Relaxed structures: I41md NbAs(103) on Pnma Sr2Si(001)

3 cells of NbAs(103) on 2 of Sr2Si(001), with [33-1] along [1-10]; the film is strained by +3.5% and −1.2% in the plane and −0.2% along its normal. The learned potential PET-MAD placed the film on the substrate, for up to three pairs of terminations. DFT then relaxed up to 6 Å on each side of the interface, with the rest of the substrate held and the rest of the film rigid, and the same atoms of each slab alone.

The interface (30 As, 30 Nb, 20 Si and 40 Sr atoms), relaxed in r2SCAN+rVV10:
120
Lattice="5.1204 8.0908 0 -5.1204 8.0908 0 0 0 48" pbc="T T F"
Sr -1.279 3.73 6.575
Sr -1.279 11.821 6.575
Sr -3.848 7.057 7.207
Sr 1.273 7.057 7.207
Si 1.279 2.076 7.355
Si 1.279 10.166 7.355
Sr -1.282 9.247 8.943
Sr 3.838 9.247 8.943
Si -1.286 6.065 8.996
Si 3.834 6.065 8.996
Sr 1.278 4.011 9.787
Sr 1.278 12.102 9.787
Sr -3.837 8.001 11.239
Sr 1.283 8.001 11.239
Si -1.28 2.051 11.947
Si -1.28 10.142 11.947
Sr -1.28 5.275 12.184
Sr -1.28 13.366 12.184
Sr 1.28 2.816 13.673
Sr 1.28 10.907 13.673
Si 1.28 6.04 13.91
Si 1.28 14.13 13.91
Sr -1.28 8.246 14.605
Sr 3.84 8.246 14.605
Sr -1.28 4.2 16.032
Sr -1.28 12.291 16.032
Si -3.84 10.085 16.727
Si 1.28 10.085 16.727
Sr -3.84 6.861 16.964
Sr 1.28 6.861 16.964
Sr -1.28 9.32 18.453
Sr 3.84 9.32 18.453
Si -1.28 6.096 18.69
Si 3.84 6.096 18.69
Sr 1.28 3.891 19.385
Sr 1.28 11.981 19.385
Sr -3.84 7.936 20.812
Sr 1.28 7.936 20.812
Si -1.28 2.051 21.507
Si -1.28 10.142 21.507
Sr -1.28 5.275 21.744
Sr -1.28 13.366 21.744
Sr 1.28 2.816 23.233
Sr 1.28 10.907 23.233
Si 1.28 6.04 23.47
Si 1.28 14.13 23.47
Sr -1.279 8.223 24.09
Sr 3.839 8.213 24.272
Sr -1.282 12.372 25.334
Sr -1.283 4.044 25.534
Si -3.87 9.946 26.161
Si 1.299 9.946 26.16
Sr -3.705 6.878 26.806
Sr 1.138 6.878 26.809
Sr -1.285 9.223 27.938
Si -1.282 14.044 27.99
Sr 3.835 9.317 28.257
Sr 1.7 3.78 28.535
Sr 0.85 11.87 28.535
Si -1.286 5.353 28.659
As 2.099 7.062 30.084
As 0.442 15.15 30.08
As -1.289 7.226 30.185
As -1.288 10.697 30.663
As 0.333 2.551 30.839
As 2.212 10.641 30.84
Nb -1.29 13.385 30.901
Nb -2.896 5.318 30.964
Nb 0.319 5.318 30.964
Nb -3.052 8.772 31.42
Nb 0.475 8.772 31.42
Nb 3.832 8.652 31.519
As 2.125 4.834 32.793
As 0.417 12.925 32.793
As -1.289 4.827 32.883
As -1.289 8.344 33.343
Nb -1.288 10.993 33.339
Nb 0.42 2.905 33.403
As -4.679 8.335 33.397
As 2.102 8.335 33.397
Nb 2.124 10.996 33.403
Nb -2.994 6.413 34.039
Nb 0.416 6.413 34.04
Nb 3.831 6.419 34.03
As -1.287 2.494 35.356
As -2.994 10.585 35.356
As 0.419 10.585 35.356
As -1.291 5.992 35.966
As 2.123 5.992 35.966
Nb -4.701 8.658 35.985
Nb -1.287 8.658 35.985
Nb 2.126 8.658 35.985
As 0.416 14.082 35.966
Nb 0.417 4.059 36.606
Nb -1.29 12.15 36.606
Nb 2.124 12.15 36.606
As -2.995 8.254 37.945
As 0.418 8.254 37.945
As 3.832 8.254 37.945
As -1.292 3.593 38.495
As 2.122 3.593 38.495
As 0.415 11.684 38.495
Nb -1.289 6.319 38.603
Nb 2.125 6.319 38.603
Nb 0.418 14.409 38.603
Nb 0.416 1.654 39.325
Nb -1.291 9.745 39.325
Nb 2.123 9.745 39.325
As -2.994 5.758 40.607
As 0.419 5.758 40.607
As -1.288 13.848 40.607
Nb -1.29 3.91 40.944
Nb 2.124 3.91 40.944
Nb 0.417 12 40.944
Nb -4.703 7.584 41.179
Nb -1.289 7.584 41.179
Nb 2.124 7.584 41.179
As -2.996 9.532 41.472
As 0.417 9.532 41.472
As 3.831 9.532 41.472

The strained slab of I41md NbAs(103) alone (30 As and 30 Nb atoms), relaxed in r2SCAN+rVV10:
60
Lattice="5.1204 8.0908 0 -5.1204 8.0908 0 0 0 25.6" pbc="T T F"
As -1.293 7.016 7.193
As 2.12 7.016 7.194
As 0.414 15.107 7.193
As 0.414 2.597 7.701
As -1.293 10.688 7.701
As 2.12 10.688 7.701
Nb -3 5.262 7.973
Nb 0.414 5.262 7.973
Nb -1.293 13.353 7.973
Nb -3 8.745 8.348
Nb 0.413 8.745 8.348
Nb 3.827 8.745 8.348
As -1.293 4.75 9.821
As 2.12 4.75 9.821
As 0.414 12.841 9.821
Nb 0.414 2.818 10.329
As -4.707 8.272 10.305
As -1.293 8.272 10.305
As 2.121 8.272 10.305
Nb -1.293 10.909 10.329
Nb 2.121 10.909 10.329
Nb -3.001 6.342 10.978
Nb 0.413 6.342 10.978
Nb 3.827 6.342 10.978
As -1.292 2.416 12.301
As -2.999 10.507 12.301
As 0.415 10.507 12.301
As -1.295 5.914 12.91
As 2.119 5.914 12.91
Nb -4.705 8.58 12.93
Nb -1.292 8.58 12.93
Nb 2.122 8.58 12.93
As 0.412 14.005 12.91
Nb 0.413 3.981 13.55
Nb -1.294 12.072 13.55
Nb 2.119 12.072 13.55
As -3 8.176 14.889
As 0.414 8.176 14.889
As 3.827 8.176 14.889
As -1.296 3.515 15.44
As 2.117 3.515 15.44
As 0.41 11.606 15.44
Nb -1.293 6.241 15.548
Nb 2.12 6.241 15.548
Nb 0.414 14.332 15.548
Nb 0.412 1.577 16.269
Nb -1.295 9.667 16.269
Nb 2.118 9.667 16.269
As -2.999 5.68 17.552
As 0.415 5.68 17.552
As -1.292 13.771 17.552
Nb -1.294 3.832 17.889
Nb 2.12 3.832 17.889
Nb 0.413 11.923 17.889
Nb -4.707 7.506 18.123
Nb -1.294 7.506 18.123
Nb 2.12 7.506 18.123
As -3.001 9.454 18.417
As 0.413 9.454 18.417
As 3.826 9.454 18.417
